Relaxed point defects in SiZrSb (I4/mmm)

Each is one defect in a periodic cell, named by the atoms that it adds and removes. Nearby atoms may have rearranged, and its site needn't be the most stable one. Unless it was free, the lattice is the bulk crystal's, which may come from another functional.

One Zr vacancy (Sb18Si18Zr17), relaxed in r2SCAN:
53
Lattice="11.3709 0 0 -5.6854 -5.6854 8.5183 0 -22.7417 17.0366" pbc="T T T"
Sb 0 -3.799 5.2
Sb 3.753 -3.753 5.152
Sb 7.618 -3.753 5.152
Zr -1.9 -5.685 6.492
Zr 1.9 -5.685 6.492
Zr 5.685 -5.685 6.516
Si 1.906 -11.371 8.52
Si 9.465 -11.371 8.52
Si 0 -9.465 8.52
Si 3.8 -9.464 8.514
Si 7.571 -9.464 8.514
Si -1.907 -7.571 8.514
Si 1.907 -7.571 8.514
Si 0 -5.685 8.507
Si 5.685 -7.535 8.559
Zr 1.895 -13.266 10.525
Zr 5.685 -13.255 10.53
Zr 9.476 -13.266 10.525
Zr -1.895 -9.476 10.525
Zr 1.895 -9.476 10.525
Zr 5.685 -9.486 10.53
Sb 0 -15.165 11.835
Sb 3.868 -15.239 11.799
Sb 7.503 -15.239 11.799
Sb -3.794 -11.371 11.835
Sb 0 -11.371 11.846
Sb 3.794 -11.371 11.835
Sb 1.887 -17.056 13.718
Sb 5.685 -17.056 13.743
Sb 9.484 -17.056 13.718
Sb -1.932 -13.303 13.67
Sb 1.932 -13.303 13.67
Sb 5.685 -13.257 13.718
Zr 0 -18.956 15.01
Zr 3.79 -18.951 15.021
Zr 7.58 -18.951 15.021
Zr -3.79 -15.161 15.021
Zr 0 -15.157 15.01
Zr 3.79 -15.161 15.021
Si 3.778 -20.856 17.032
Si 7.592 -20.856 17.032
Si -1.886 -18.963 17.032
Si 1.886 -18.963 17.032
Si 5.685 -18.962 17.039
Si 0 -17.056 17.025
Si 1.849 -22.742 17.077
Si 9.522 -22.742 17.077
Si 0 -20.892 17.077
Zr 3.801 -22.742 19.048
Zr 7.57 -22.742 19.048
Sb -1.818 -24.559 20.317
Sb 1.818 -24.559 20.317
Sb 5.685 -24.633 20.353

One Si vacancy (Sb18Si17Zr18), relaxed in r2SCAN:
53
Lattice="11.3709 0 0 -5.6854 -5.6854 8.5183 0 -22.7417 17.0366" pbc="T T T"
Sb 0 -3.79 5.188
Sb 3.844 -3.79 5.293
Sb 7.527 -3.79 5.293
Zr 5.685 -5.766 6.544
Zr -1.888 -5.689 6.482
Zr 1.888 -5.689 6.482
Si 5.685 -11.282 8.518
Si 0 -9.476 8.518
Si 3.826 -9.476 8.518
Si 7.545 -9.476 8.518
Si 5.685 -7.67 8.518
Si -1.943 -7.559 8.518
Si 1.943 -7.559 8.518
Si -3.77 -5.686 8.518
Si 0 -5.695 8.518
Si 3.77 -5.686 8.518
Zr 5.685 -13.185 10.493
Zr -1.885 -9.476 10.542
Zr 1.885 -9.476 10.542
Zr 1.888 -13.262 10.555
Zr 9.482 -13.262 10.555
Zr 5.685 -9.476 10.591
Sb 3.844 -15.161 11.744
Sb 7.527 -15.161 11.744
Sb 0 -15.161 11.849
Sb -3.786 -11.372 11.845
Sb 3.786 -11.372 11.845
Sb 0 -11.36 11.861
Sb 1.9 -17.057 13.71
Sb 9.471 -17.057 13.71
Sb 5.685 -17.046 13.694
Sb -1.9 -13.265 13.71
Sb 1.9 -13.265 13.71
Sb 5.685 -13.277 13.694
Zr 3.797 -18.948 15
Zr 7.574 -18.948 15
Zr -3.801 -15.161 15.013
Zr 0 -15.161 14.964
Zr 3.801 -15.161 15.013
Zr 0 -18.871 15.062
Si 3.786 -20.847 17.037
Si 7.584 -20.847 17.037
Si -1.916 -18.951 17.037
Si 1.916 -18.951 17.037
Si 5.685 -18.942 17.037
Si -3.743 -17.078 17.037
Si 3.743 -17.078 17.037
Zr 0 -22.823 19.011
Zr 3.797 -22.745 19.073
Zr 7.574 -22.745 19.073
Sb -1.9 -24.636 20.364
Sb 1.9 -24.636 20.364
Sb 5.685 -24.648 20.38

One Sb vacancy (Sb17Si18Zr18), relaxed in r2SCAN:
53
Lattice="11.3709 0 0 -5.6854 -5.6854 8.5183 0 -22.7417 17.0366" pbc="T T T"
Sb 0 -3.767 5.193
Sb 3.797 -3.797 5.178
Sb 7.574 -3.797 5.178
Zr -1.899 -5.685 6.483
Zr 1.899 -5.685 6.483
Zr 5.685 -5.685 6.508
Si 0 -9.483 8.499
Si 3.801 -9.448 8.512
Si 7.57 -9.448 8.512
Si -1.923 -7.57 8.512
Si 1.923 -7.57 8.512
Si 5.685 -7.592 8.516
Si -3.779 -5.685 8.516
Si 0 -5.685 8.509
Si 3.779 -5.685 8.516
Zr 1.908 -13.279 10.528
Zr 5.685 -13.256 10.538
Zr 9.463 -13.279 10.528
Zr -1.908 -9.463 10.528
Zr 1.908 -9.463 10.528
Zr 5.685 -9.485 10.538
Sb 0 -15.153 11.819
Sb -3.782 -11.371 11.819
Sb 0 -11.371 11.832
Sb 3.782 -11.371 11.819
Sb 3.829 -15.2 11.916
Sb 7.542 -15.2 11.916
Sb 1.919 -17.056 13.711
Sb 9.452 -17.056 13.711
Sb -1.889 -13.26 13.696
Sb 1.889 -13.26 13.696
Sb 5.685 -13.29 13.711
Zr 0 -18.955 15.002
Zr 3.754 -18.987 15.049
Zr 7.617 -18.987 15.049
Zr 0 -15.157 15.002
Zr -3.754 -15.125 15.049
Zr 3.754 -15.125 15.049
Si 3.763 -20.857 17.03
Si 7.608 -20.857 17.03
Si 0 -20.835 17.035
Si -1.884 -18.979 17.03
Si 1.884 -18.979 17.03
Si 5.685 -18.945 17.018
Si -3.797 -17.056 17.018
Si 0 -17.056 17.028
Si 3.797 -17.056 17.018
Zr 0 -22.742 19.034
Zr 3.8 -22.742 19.057
Zr 7.571 -22.742 19.057
Sb 5.685 -24.645 20.338
Sb -1.857 -24.598 20.434
Sb 1.857 -24.598 20.434
